Relaxed structures: Fm-3m LiCl(100) on Pnnm FeSe2(101)

5 cells of LiCl(100) on 2 of FeSe2(101), with [031] along [1-1-1]; the film is strained by +4.9% and +1.1% in the plane and −1.7% along its normal. The learned potential PET-MAD placed the film on the substrate, for up to three pairs of terminations. DFT then relaxed up to 6 Å on each side of the interface, with the rest of the substrate held and the rest of the film rigid, and the same atoms of each slab alone.

The interface (40 Cl, 32 Fe, 40 Li and 64 Se atoms), relaxed in r2SCAN+rVV10:
176
Lattice="5.745 5.9593 0 -5.745 5.9593 0 0 0 56" pbc="T T F"
Se 0.755 5.115 7.202
Se -3.639 8.094 7.205
Se 2.106 8.094 7.205
Se 0.755 11.074 7.202
Fe 0.078 2.991 7.927
Fe -2.954 5.971 7.928
Fe 2.791 5.971 7.928
Fe 0.078 8.95 7.927
Se -2.114 3.77 8.301
Se 3.631 3.77 8.301
Se -0.765 6.749 8.303
Se 4.98 6.749 8.303
Se 0.758 3.074 10.052
Se -3.634 6.053 10.053
Se 2.111 6.053 10.053
Se 0.758 9.033 10.052
Fe 0.002 0.926 10.614
Fe -2.875 3.907 10.613
Fe 2.87 3.907 10.613
Fe 0.002 6.885 10.614
Se -0.759 4.72 11.227
Se -2.116 7.701 11.226
Se 3.629 7.701 11.226
Se -0.759 10.68 11.227
Se 0.75 0.949 12.861
Se -3.623 3.929 12.861
Se 2.122 3.929 12.861
Se 0.75 6.909 12.861
Fe 0 4.744 13.471
Fe -2.873 7.724 13.471
Fe 2.872 7.723 13.471
Fe 0 10.703 13.471
Se -0.75 2.579 14.082
Se -2.122 5.559 14.082
Se 3.623 5.559 14.082
Se -0.75 8.539 14.082
Se 0.75 4.768 15.72
Se -3.623 7.747 15.72
Se 2.122 7.747 15.72
Se 0.75 10.727 15.72
Fe 0 2.603 16.331
Fe -2.872 5.583 16.331
Fe 2.872 5.583 16.331
Fe 0 8.562 16.331
Se -2.122 3.418 16.941
Se -0.75 6.398 16.941
Se 4.995 6.398 16.941
Se -2.122 9.377 16.941
Se 0.75 2.627 18.579
Se -3.623 5.607 18.579
Se 2.122 5.607 18.579
Se 0.75 8.586 18.579
Fe 0 0.463 19.19
Fe -2.873 3.442 19.19
Fe 2.873 3.442 19.19
Fe 0 6.422 19.19
Se -0.75 4.257 19.8
Se -2.122 7.237 19.8
Se 3.623 7.237 19.8
Se -0.75 10.216 19.8
Se 2.122 3.466 21.438
Se -4.995 6.446 21.438
Se 0.75 6.446 21.438
Se 2.122 9.425 21.438
Fe 0 4.281 22.049
Fe -2.873 7.261 22.049
Fe 2.872 7.261 22.049
Fe 0 10.241 22.049
Se -0.75 2.117 22.659
Se -2.122 5.096 22.659
Se 3.623 5.096 22.659
Se -0.75 8.076 22.659
Se 0.756 4.307 24.293
Se -3.63 7.285 24.296
Se 2.114 7.285 24.295
Se 0.757 10.264 24.299
Fe -0.004 2.139 24.892
Fe -2.866 5.114 24.906
Fe 2.874 5.114 24.89
Fe -0.007 8.09 24.902
Se -2.11 2.986 25.475
Se -0.765 5.965 25.481
Se 4.988 5.967 25.472
Se -2.114 8.945 25.472
Se 0.762 2.247 27.204
Se -3.633 5.228 27.235
Se 2.099 5.225 27.193
Se 0.765 8.207 27.228
Fe -2.799 3.025 27.598
Fe -0.075 6.011 27.608
Fe 5.677 6.009 27.597
Fe -2.807 8.997 27.596
Se -0.768 3.903 28.306
Se -2.1 6.927 28.307
Se 3.644 6.887 28.253
Se -0.79 9.905 28.261
Cl 1.857 4.089 31.141
Cl -5.115 6.367 31.087
Li -0.496 2.965 31.347
Li -2.713 7.477 31.335
Cl -1.671 5.181 31.416
Li 4.035 5.393 31.371
Cl 2.92 7.692 31.431
Cl -0.451 8.627 31.394
Li 0.674 6.428 31.522
Li 1.729 9.966 31.495
Cl -0.452 2.804 33.805
Li 1.826 4.001 33.758
Li -1.649 5.204 33.843
Cl 4.115 5.207 33.794
Li -5.101 6.42 33.776
Cl -2.831 7.597 33.802
Li 2.956 7.624 33.846
Li -0.524 8.778 33.815
Cl 0.672 6.344 33.887
Cl 1.775 10.011 33.876
Li -0.495 2.82 36.324
Cl 1.803 4.012 36.324
Cl -1.644 5.204 36.324
Li 4.101 5.204 36.324
Cl -5.091 6.396 36.324
Li 0.654 6.396 36.324
Li -2.793 7.588 36.324
Cl 2.952 7.588 36.324
Cl -0.495 8.78 36.324
Li 1.803 9.971 36.324
Cl -0.495 2.82 38.821
Li 1.803 4.012 38.821
Li -1.644 5.204 38.821
Cl 4.101 5.204 38.821
Li -5.091 6.396 38.821
Cl 0.654 6.396 38.821
Cl -2.793 7.588 38.821
Li 2.952 7.588 38.821
Li -0.495 8.78 38.821
Cl 1.803 9.971 38.821
Li -0.495 2.82 41.319
Cl 1.803 4.012 41.319
Cl -1.644 5.204 41.319
Li 4.101 5.204 41.319
Cl -5.091 6.396 41.319
Li 0.654 6.396 41.319
Li -2.793 7.588 41.319
Cl 2.952 7.588 41.319
Cl -0.495 8.78 41.319
Li 1.803 9.971 41.319
Cl -0.495 2.82 43.817
Li 1.803 4.012 43.817
Li -1.644 5.204 43.817
Cl 4.101 5.204 43.817
Li -5.091 6.396 43.817
Cl 0.654 6.396 43.817
Cl -2.793 7.588 43.817
Li 2.952 7.588 43.817
Li -0.495 8.78 43.817
Cl 1.803 9.971 43.817
Cl 1.802 4.01 46.286
Cl -1.645 5.202 46.286
Cl -5.092 6.394 46.286
Cl 2.951 7.586 46.286
Cl -0.496 8.778 46.286
Li -0.484 2.83 46.35
Li 4.112 5.214 46.35
Li 0.665 6.405 46.35
Li -2.782 7.597 46.35
Li 1.814 9.981 46.35
Li 1.805 4.02 48.678
Li -1.642 5.211 48.678
Li -5.088 6.403 48.678
Li 2.954 7.595 48.678
Li -0.492 8.787 48.678
Cl -0.493 2.82 48.852
Cl 4.103 5.204 48.852
Cl 0.656 6.396 48.852
Cl -2.791 7.587 48.852
Cl 1.805 9.971 48.852

The strained slab of Fm-3m LiCl(100) alone (40 Cl and 40 Li atoms), relaxed in r2SCAN+rVV10:
80
Lattice="5.745 5.9593 0 -5.745 5.9593 0 0 0 30.72" pbc="T T F"
Cl 1.801 3.993 6.582
Cl -1.638 5.199 6.582
Cl -5.087 6.377 6.577
Cl 2.954 7.565 6.581
Cl -0.491 8.771 6.583
Li -0.487 2.869 6.76
Li 4.08 5.246 6.763
Li 0.644 6.43 6.76
Li -2.796 7.6 6.762
Li 1.767 10.009 6.76
Cl -0.494 2.809 9.144
Li 1.805 4.017 9.075
Li -1.644 5.204 9.081
Cl 4.102 5.191 9.145
Li -5.091 6.398 9.064
Cl 0.657 6.385 9.145
Cl -2.789 7.576 9.146
Li 2.948 7.592 9.077
Li -0.491 8.778 9.078
Cl 1.807 9.959 9.144
Li -0.493 2.811 11.615
Cl 1.805 4.003 11.615
Cl -1.642 5.195 11.615
Li 4.103 5.195 11.615
Cl -5.089 6.387 11.615
Li 0.656 6.387 11.615
Li -2.791 7.578 11.615
Cl 2.954 7.578 11.615
Cl -0.493 8.77 11.615
Li 1.805 9.962 11.615
Cl -0.493 2.811 14.113
Li 1.805 4.003 14.113
Li -1.642 5.195 14.113
Cl 4.103 5.195 14.113
Li -5.089 6.387 14.113
Cl 0.656 6.387 14.113
Cl -2.791 7.578 14.113
Li 2.954 7.578 14.113
Li -0.493 8.77 14.113
Cl 1.805 9.962 14.113
Li -0.493 2.811 16.61
Cl 1.805 4.003 16.61
Cl -1.642 5.195 16.61
Li 4.103 5.195 16.61
Cl -5.089 6.387 16.61
Li 0.656 6.387 16.61
Li -2.791 7.578 16.61
Cl 2.954 7.578 16.61
Cl -0.493 8.77 16.61
Li 1.805 9.962 16.61
Cl -0.493 2.811 19.108
Li 1.805 4.003 19.108
Li -1.642 5.195 19.108
Cl 4.103 5.195 19.108
Li -5.089 6.387 19.108
Cl 0.656 6.387 19.108
Cl -2.791 7.578 19.108
Li 2.954 7.578 19.108
Li -0.493 8.77 19.108
Cl 1.805 9.962 19.108
Li -0.482 2.821 21.642
Cl 1.803 4.001 21.578
Cl -1.644 5.193 21.578
Li 4.114 5.204 21.642
Cl -5.091 6.385 21.578
Li 0.667 6.396 21.642
Li -2.781 7.588 21.642
Cl 2.952 7.577 21.578
Cl -0.495 8.769 21.578
Li 1.816 9.972 21.642
Li 1.807 4.01 23.97
Li -1.64 5.202 23.97
Li -5.087 6.394 23.97
Li 2.956 7.586 23.97
Li -0.491 8.778 23.97
Cl -0.492 2.811 24.143
Cl 4.104 5.194 24.143
Cl 0.657 6.386 24.143
Cl -2.79 7.578 24.143
Cl 1.806 9.962 24.143
